Relaxed structures from a DFT study of interstitial Ru at the Lomer edge dislocation in Si (Fd-3m)

They can include metastable forms and reference structures, such as a clean host or a free molecule. Learned potentials proposed many of the starting structures, and made any amorphous part.

The defect in the dipole's cell (RuSi560), relaxed in r2SCAN:
561
Lattice="19.118 -19.3038 -1.9265 19.1181 19.3038 1.9234 0 0 15.3992" pbc="T T T"
Si 19.202 -17.242 0.002
Si 21.218 -15.859 0
Si 17.391 -15.835 0.002
Si 15.885 -11.686 -0.005
Si 19.626 -11.735 -0.002
Si 23.469 -11.722 0
Si 12.119 -11.564 -0.005
Si 25.448 -10.355 0.001
Si 10.191 -10.293 -0.005
Si 14.042 -10.298 -0.004
Si 17.775 -10.321 -0.003
Si 21.548 -10.338 -0.002
Si 8.276 -6.47 -0.002
Si 12.114 -6.471 -0.003
Si 15.822 -6.31 -0.003
Si 19.526 -6.19 -0.003
Si 23.392 -6.161 0
Si 31.323 -6.06 0.019
Si 27.373 -6.014 -0.004
Si 10.195 -5.235 -0.002
Si 6.495 -5.019 -0.001
Si 13.896 -5.021 -0.003
Si 17.571 -4.812 -0.004
Si 21.387 -4.797 -0.006
Si 25.284 -4.738 -0.001
Si 33.375 -4.74 0.009
Si 29.387 -4.602 0.034
Si 9.003 -1.24 -0.002
Si 11.383 -1.241 -0.001
Si 5.418 -0.759 0.001
Si 14.965 -0.758 -0.002
Si 1.554 -0.703 0.002
Si 18.83 -0.695 -0.004
Si 35.928 -0.664 0.003
Si 22.718 -0.605 -0.014
Si 32 -0.538 0.012
Ru 26.524 -0.6 0.187
Si 18.857 -18.587 1.927
Si 17.578 -14.481 1.925
Si 21.395 -14.488 1.925
Si 19.529 -13.101 1.924
Si 23.395 -13.125 1.925
Si 15.81 -13.006 1.915
Si 10.193 -9.013 1.92
Si 14.045 -9.013 1.921
Si 17.777 -8.985 1.922
Si 21.547 -8.949 1.924
Si 25.452 -8.918 1.925
Si 29.317 -8.915 1.929
Si 8.264 -7.745 1.922
Si 12.124 -7.746 1.921
Si 15.888 -7.624 1.922
Si 19.621 -7.56 1.921
Si 23.465 -7.562 1.924
Si 27.383 -7.465 1.925
Si 10.196 -3.988 1.923
Si 6.588 -3.718 1.924
Si 13.805 -3.719 1.922
Si 17.387 -3.454 1.92
Si 21.222 -3.417 1.913
Si 25.172 -3.311 1.897
Si 33.508 -3.344 1.934
Si 8.508 -2.473 1.923
Si 11.884 -2.473 1.923
Si 4.995 -2.092 1.926
Si 15.398 -2.092 1.921
Si 19.194 -2.043 1.916
Si 23.057 -1.985 1.896
Si 35.598 -2.017 1.928
Si 31.625 -1.903 1.942
Si 7.939 1.904 1.926
Si 12.44 1.903 1.925
Si 3.941 2.03 1.927
Si 16.435 2.032 1.923
Si 20.285 2.072 1.918
Si 24.036 2.131 1.883
Si 34.528 2.103 1.927
Si 30.963 2.43 1.887
Si 27.578 2.457 1.943
Si 10.189 3.121 1.927
Si 6.045 3.353 1.926
Si 14.332 3.352 1.925
Si 18.272 3.45 1.923
Si 22.078 3.498 1.925
Si 25.665 3.723 1.916
Si 32.892 3.687 1.906
Si 29.287 3.961 1.897
Si 8.256 7.496 1.928
Si 12.128 7.494 1.928
Si 16.034 7.578 1.926
Si 19.87 7.577 1.924
Si 23.608 7.629 1.919
Si 27.376 7.748 1.917
Si 10.194 8.94 1.93
Si 14.058 8.941 1.93
Si 17.951 8.968 1.926
Si 21.721 8.991 1.922
Si 25.454 9.013 1.92
Si 23.687 12.996 1.922
Si 16.135 13.134 1.933
Si 19.989 13.111 1.926
Si 18.132 14.502 1.928
Si 21.939 14.493 1.924
Si 29.418 -3.151 1.978
Si 27.191 -1.995 1.966
Si 21.219 -15.858 3.85
Si 15.882 -11.691 3.842
Si 19.626 -11.735 3.849
Si 23.469 -11.721 3.849
Si 12.117 -11.57 3.84
Si 14.04 -10.302 3.843
Si 17.773 -10.324 3.845
Si 21.548 -10.339 3.849
Si 8.276 -6.47 3.847
Si 12.115 -6.471 3.846
Si 15.824 -6.31 3.846
Si 19.53 -6.187 3.843
Si 23.398 -6.15 3.841
Si 10.196 -5.234 3.847
Si 6.494 -5.019 3.848
Si 13.897 -5.021 3.846
Si 17.575 -4.812 3.844
Si 21.394 -4.793 3.838
Si 25.296 -4.721 3.841
Si 9.004 -1.239 3.848
Si 11.385 -1.241 3.848
Si 14.972 -0.759 3.846
Si 18.842 -0.702 3.843
Si 22.716 -0.656 3.835
Si 26.654 -0.533 3.814
Si 12.838 0.552 3.849
Si 16.777 0.677 3.845
Si 20.648 0.723 3.837
Si 24.51 0.791 3.803
Si 30.504 1.23 3.84
Si 18.1 4.819 3.849
Si 21.904 4.84 3.849
Si 25.597 5.027 3.84
Si 32.998 5.001 3.831
Si 29.298 5.215 3.828
Si 23.67 6.318 3.845
Si 27.387 6.466 3.837
Si 31.219 6.455 3.836
Si 21.727 10.325 3.848
Si 25.459 10.296 3.845
Si 23.617 11.685 3.847
Si 22.129 15.849 3.849
Si 19.203 -17.242 3.851
Si 17.392 -15.837 3.851
Si 25.449 -10.354 3.851
Si 31.304 -6.056 3.879
Si 27.361 -6.025 3.856
Si 33.354 -4.74 3.86
Si 29.355 -4.611 3.891
Si 5.416 -0.759 3.851
Si 1.548 -0.703 3.853
Si 35.915 -0.662 3.853
Si 31.983 -0.545 3.86
Si 7.548 0.552 3.851
Si 3.609 0.676 3.852
Si 34.108 0.772 3.854
Si 28.125 1.235 3.856
Si 10.19 4.583 3.852
Si 14.211 4.75 3.851
Si 6.17 4.751 3.851
Si 8.23 6.048 3.853
Si 12.151 6.046 3.853
Si 16.102 6.177 3.852
Si 19.959 6.215 3.851
Si 14.071 10.366 3.861
Si 17.96 10.353 3.853
Si 16.047 11.737 3.858
Si 19.885 11.746 3.851
Si 12.151 11.812 3.872
Si 18.315 15.871 3.853
Si 20.324 17.257 3.851
Si 24.094 2.105 5.746
Si 18.854 -18.586 5.776
Si 17.58 -14.481 5.774
Si 21.397 -14.487 5.775
Si 19.531 -13.101 5.774
Si 23.397 -13.123 5.775
Si 15.818 -12.998 5.773
Si 10.194 -9.014 5.769
Si 14.043 -9.017 5.769
Si 17.777 -8.986 5.77
Si 21.55 -8.944 5.77
Si 25.448 -8.921 5.778
Si 29.313 -8.915 5.782
Si 8.264 -7.745 5.771
Si 12.124 -7.747 5.77
Si 15.887 -7.626 5.77
Si 19.621 -7.558 5.768
Si 23.469 -7.554 5.77
Si 27.374 -7.471 5.782
Si 10.194 -3.988 5.772
Si 6.585 -3.717 5.773
Si 13.803 -3.72 5.771
Si 17.384 -3.456 5.769
Si 21.21 -3.427 5.766
Si 25.156 -3.33 5.767
Si 33.473 -3.339 5.781
Si 29.321 -3.109 5.785
Si 8.506 -2.472 5.772
Si 11.883 -2.474 5.773
Si 4.99 -2.092 5.775
Si 15.397 -2.093 5.771
Si 19.191 -2.046 5.768
Si 23.048 -2.008 5.762
Si 35.577 -2.015 5.777
Si 27.052 -1.892 5.76
Si 31.577 -1.894 5.783
Si 7.94 1.904 5.776
Si 12.444 1.902 5.774
Si 3.942 2.03 5.776
Si 16.443 2.029 5.771
Si 20.3 2.063 5.765
Si 34.526 2.104 5.777
Si 27.616 2.474 5.774
Si 30.997 2.47 5.764
Si 10.191 3.121 5.776
Si 6.045 3.353 5.776
Si 14.337 3.351 5.775
Si 18.283 3.445 5.771
Si 22.107 3.472 5.762
Si 25.695 3.723 5.762
Si 32.918 3.716 5.769
Si 29.308 3.986 5.765
Si 8.256 7.496 5.779
Si 12.128 7.493 5.779
Si 16.036 7.576 5.78
Si 19.87 7.578 5.774
Si 23.611 7.629 5.77
Si 27.381 7.741 5.764
Si 10.193 8.939 5.782
Si 14.06 8.938 5.786
Si 17.951 8.967 5.778
Si 21.722 8.99 5.772
Si 25.459 9.009 5.768
Si 29.31 9.008 5.767
Si 23.686 12.998 5.772
Si 16.124 13.14 5.782
Si 19.984 13.114 5.775
Si 18.123 14.502 5.778
Si 21.935 14.493 5.774
Si 19.204 -17.242 7.699
Si 21.219 -15.858 7.699
Si 17.393 -15.836 7.698
Si 15.885 -11.687 7.7
Si 19.626 -11.733 7.698
Si 23.469 -11.721 7.701
Si 12.12 -11.565 7.698
Si 25.448 -10.353 7.705
Si 10.193 -10.293 7.695
Si 14.043 -10.298 7.697
Si 17.775 -10.321 7.697
Si 21.549 -10.336 7.697
Si 8.274 -6.47 7.696
Si 12.113 -6.472 7.695
Si 15.821 -6.312 7.695
Si 19.524 -6.191 7.694
Si 23.391 -6.155 7.697
Si 27.349 -6.018 7.707
Si 31.276 -6.022 7.715
Si 10.194 -5.235 7.697
Si 6.493 -5.019 7.697
Si 13.895 -5.022 7.696
Si 17.571 -4.814 7.694
Si 21.386 -4.798 7.692
Si 25.284 -4.728 7.696
Si 33.342 -4.733 7.707
Si 29.311 -4.554 7.723
Si 9.003 -1.239 7.698
Si 11.384 -1.241 7.698
Si 5.414 -0.759 7.7
Si 14.97 -0.76 7.696
Si 1.545 -0.703 7.701
Si 18.839 -0.703 7.693
Si 22.709 -0.658 7.688
Si 35.91 -0.661 7.7
Si 26.649 -0.535 7.691
Si 31.967 -0.542 7.705
Si 7.547 0.552 7.7
Si 12.837 0.552 7.698
Si 3.608 0.675 7.701
Si 16.776 0.676 7.696
Si 20.646 0.72 7.691
Si 24.513 0.779 7.678
Si 34.101 0.77 7.701
Si 28.115 1.243 7.699
Si 30.499 1.239 7.692
Si 10.191 4.583 7.702
Si 14.212 4.749 7.701
Si 6.17 4.752 7.702
Si 18.105 4.815 7.696
Si 21.915 4.832 7.683
Si 25.605 5.024 7.689
Si 33.009 5.016 7.697
Si 29.309 5.23 7.693
Si 8.23 6.049 7.704
Si 12.151 6.047 7.704
Si 16.105 6.174 7.702
Si 19.965 6.208 7.692
Si 23.677 6.314 7.692
Si 27.39 6.469 7.691
Si 31.228 6.467 7.694
Si 21.725 10.328 7.695
Si 25.46 10.295 7.693
Si 14.065 10.369 7.715
Si 17.955 10.358 7.701
Si 16.04 11.741 7.707
Si 19.882 11.748 7.699
Si 23.617 11.684 7.695
Si 12.144 11.816 7.726
Si 22.122 15.85 7.699
Si 18.299 15.873 7.702
Si 20.314 17.257 7.7
Si 18.86 -18.586 9.624
Si 17.578 -14.482 9.624
Si 21.395 -14.488 9.624
Si 19.529 -13.101 9.623
Si 23.395 -13.125 9.625
Si 15.813 -13.003 9.626
Si 10.192 -9.012 9.62
Si 14.044 -9.013 9.621
Si 17.776 -8.984 9.621
Si 21.547 -8.946 9.623
Si 25.449 -8.914 9.631
Si 29.311 -8.905 9.635
Si 8.262 -7.745 9.621
Si 12.123 -7.746 9.621
Si 15.887 -7.624 9.621
Si 19.619 -7.558 9.62
Si 23.463 -7.556 9.623
Si 27.375 -7.454 9.64
Si 10.193 -3.989 9.622
Si 6.584 -3.718 9.622
Si 13.801 -3.72 9.621
Si 17.379 -3.456 9.619
Si 21.202 -3.428 9.618
Si 25.144 -3.326 9.62
Si 33.472 -3.335 9.63
Si 8.505 -2.473 9.622
Si 11.881 -2.474 9.622
Si 4.99 -2.093 9.624
Si 15.394 -2.093 9.621
Si 19.185 -2.045 9.619
Si 23.037 -2.006 9.616
Si 35.578 -2.014 9.626
Si 27.035 -1.881 9.63
Si 31.577 -1.887 9.633
Si 7.939 1.903 9.625
Si 12.441 1.902 9.623
Si 3.942 2.03 9.625
Si 16.438 2.03 9.62
Si 20.292 2.065 9.615
Si 24.069 2.128 9.591
Si 34.528 2.105 9.623
Si 27.614 2.476 9.622
Si 30.992 2.463 9.624
Si 10.19 3.12 9.626
Si 6.045 3.353 9.626
Si 14.334 3.351 9.624
Si 18.278 3.446 9.621
Si 22.091 3.485 9.607
Si 25.692 3.725 9.615
Si 32.914 3.712 9.624
Si 29.308 3.985 9.621
Si 8.255 7.498 9.63
Si 12.126 7.496 9.631
Si 16.035 7.576 9.628
Si 19.87 7.578 9.614
Si 23.609 7.632 9.614
Si 27.38 7.747 9.615
Si 10.191 8.944 9.635
Si 14.058 8.94 9.636
Si 17.95 8.967 9.622
Si 21.721 8.992 9.618
Si 25.457 9.012 9.617
Si 23.684 12.998 9.62
Si 16.115 13.144 9.63
Si 19.98 13.115 9.624
Si 18.117 14.504 9.627
Si 21.932 14.493 9.623
Si 29.309 -3.085 9.65
Si 19.201 -17.243 11.55
Si 21.217 -15.859 11.549
Si 17.389 -15.837 11.549
Si 15.885 -11.686 11.548
Si 19.625 -11.735 11.548
Si 23.468 -11.722 11.549
Si 12.118 -11.564 11.548
Si 10.191 -10.293 11.545
Si 14.042 -10.298 11.547
Si 17.775 -10.321 11.547
Si 21.547 -10.338 11.547
Si 8.274 -6.47 11.546
Si 12.112 -6.471 11.545
Si 15.819 -6.31 11.545
Si 19.52 -6.19 11.545
Si 23.384 -6.154 11.549
Si 10.193 -5.235 11.547
Si 6.493 -5.019 11.547
Si 13.893 -5.021 11.546
Si 17.568 -4.812 11.545
Si 21.379 -4.795 11.546
Si 25.272 -4.72 11.546
Si 9.002 -1.24 11.547
Si 11.382 -1.241 11.547
Si 5.416 -0.759 11.549
Si 14.964 -0.759 11.546
Si 1.551 -0.703 11.55
Si 18.827 -0.7 11.543
Si 22.689 -0.651 11.537
Si 35.921 -0.66 11.548
Si 26.573 -0.485 11.525
Si 7.548 0.552 11.549
Si 12.833 0.552 11.548
Si 16.768 0.678 11.546
Si 20.632 0.725 11.543
Si 24.462 0.824 11.527
Si 34.113 0.774 11.548
Si 28.105 1.238 11.548
Si 30.492 1.218 11.547
Si 14.209 4.749 11.55
Si 18.1 4.817 11.545
Si 21.898 4.848 11.527
Si 25.595 5.037 11.533
Si 29.301 5.228 11.548
Si 19.955 6.219 11.538
Si 23.667 6.323 11.538
Si 27.387 6.474 11.541
Si 31.223 6.462 11.548
Si 21.725 10.325 11.544
Si 25.457 10.296 11.542
Si 17.956 10.354 11.548
Si 19.882 11.746 11.547
Si 23.615 11.685 11.544
Si 22.123 15.849 11.548
Si 20.315 17.257 11.549
Si 25.448 -10.355 11.551
Si 27.351 -5.996 11.57
Si 31.276 -6.007 11.57
Si 33.358 -4.735 11.554
Si 29.311 -4.518 11.596
Si 31.994 -0.542 11.554
Si 3.61 0.676 11.55
Si 10.189 4.582 11.551
Si 6.169 4.751 11.551
Si 33.002 5.007 11.554
Si 8.229 6.048 11.553
Si 12.15 6.046 11.553
Si 16.102 6.175 11.55
Si 14.057 10.382 11.558
Si 16.042 11.74 11.551
Si 12.132 11.842 11.569
Si 18.299 15.874 11.551
Si 24.019 2.158 13.448
Si 18.863 -18.587 13.476
Si 17.578 -14.482 13.474
Si 21.395 -14.488 13.474
Si 19.529 -13.102 13.473
Si 23.395 -13.125 13.474
Si 15.813 -13.002 13.471
Si 10.192 -9.011 13.47
Si 14.044 -9.012 13.471
Si 17.777 -8.984 13.471
Si 21.547 -8.947 13.472
Si 25.449 -8.918 13.476
Si 29.315 -8.912 13.478
Si 8.262 -7.745 13.471
Si 12.123 -7.746 13.471
Si 15.887 -7.623 13.471
Si 19.62 -7.558 13.471
Si 23.465 -7.559 13.472
Si 27.379 -7.466 13.478
Si 10.192 -3.989 13.472
Si 6.589 -3.719 13.473
Si 13.796 -3.721 13.471
Si 17.364 -3.456 13.471
Si 21.164 -3.426 13.471
Si 33.567 -3.353 13.479
Si 25.033 -3.344 13.486
Si 8.507 -2.473 13.472
Si 11.878 -2.474 13.472
Si 4.997 -2.092 13.475
Si 15.384 -2.092 13.471
Si 19.161 -2.042 13.471
Si 22.976 -1.991 13.478
Si 35.628 -2.016 13.477
Si 31.718 -1.906 13.486
Si 7.938 1.903 13.475
Si 12.439 1.902 13.474
Si 3.941 2.03 13.475
Si 16.433 2.031 13.471
Si 20.282 2.071 13.468
Si 34.525 2.102 13.477
Si 30.966 2.444 13.477
Si 27.581 2.484 13.452
Si 10.188 3.12 13.476
Si 6.044 3.352 13.475
Si 14.331 3.352 13.474
Si 18.271 3.449 13.47
Si 22.065 3.511 13.452
Si 25.663 3.737 13.455
Si 32.897 3.694 13.478
Si 29.291 3.978 13.475
Si 8.256 7.497 13.478
Si 12.127 7.495 13.478
Si 16.034 7.578 13.474
Si 19.87 7.577 13.469
Si 23.608 7.63 13.468
Si 27.376 7.749 13.466
Si 10.193 8.941 13.48
Si 14.057 8.942 13.478
Si 17.95 8.968 13.473
Si 21.72 8.991 13.47
Si 25.454 9.014 13.468
Si 23.685 12.997 13.47
Si 16.123 13.138 13.475
Si 19.984 13.112 13.472
Si 18.124 14.503 13.475
Si 21.935 14.492 13.473
Si 29.521 -3.049 13.571
Si 26.68 -1.681 13.561
Si 28.647 -1.405 15.205
Si 24.523 0.857 15.338
Si 7.549 0.552 15.4
Si 12.833 0.553 15.399
Si 3.612 0.676 15.401
Si 16.768 0.679 15.396
Si 20.635 0.731 15.393
Si 34.121 0.77 15.406
Si 27.942 1.208 15.376
Si 30.413 1.16 15.368
Si 10.19 4.582 15.401
Si 6.169 4.751 15.401
Si 14.209 4.75 15.4
Si 18.099 4.819 15.397
Si 21.901 4.843 15.393
Si 25.597 5.027 15.39
Si 33.003 5.008 15.394
Si 29.296 5.233 15.391
Si 8.229 6.048 15.402
Si 12.15 6.047 15.402
Si 16.101 6.177 15.399
Si 19.957 6.217 15.396
Si 23.67 6.318 15.393
Si 27.381 6.475 15.391
Si 31.223 6.462 15.395
Si 21.725 10.325 15.396
Si 25.457 10.296 15.394
Si 14.065 10.375 15.402
Si 17.958 10.355 15.399
Si 16.044 11.741 15.402
Si 19.883 11.747 15.398
Si 23.615 11.685 15.395
Si 12.142 11.827 15.405
Si 22.136 15.847 15.398
Si 18.334 15.868 15.401
Si 20.334 17.257 15.399
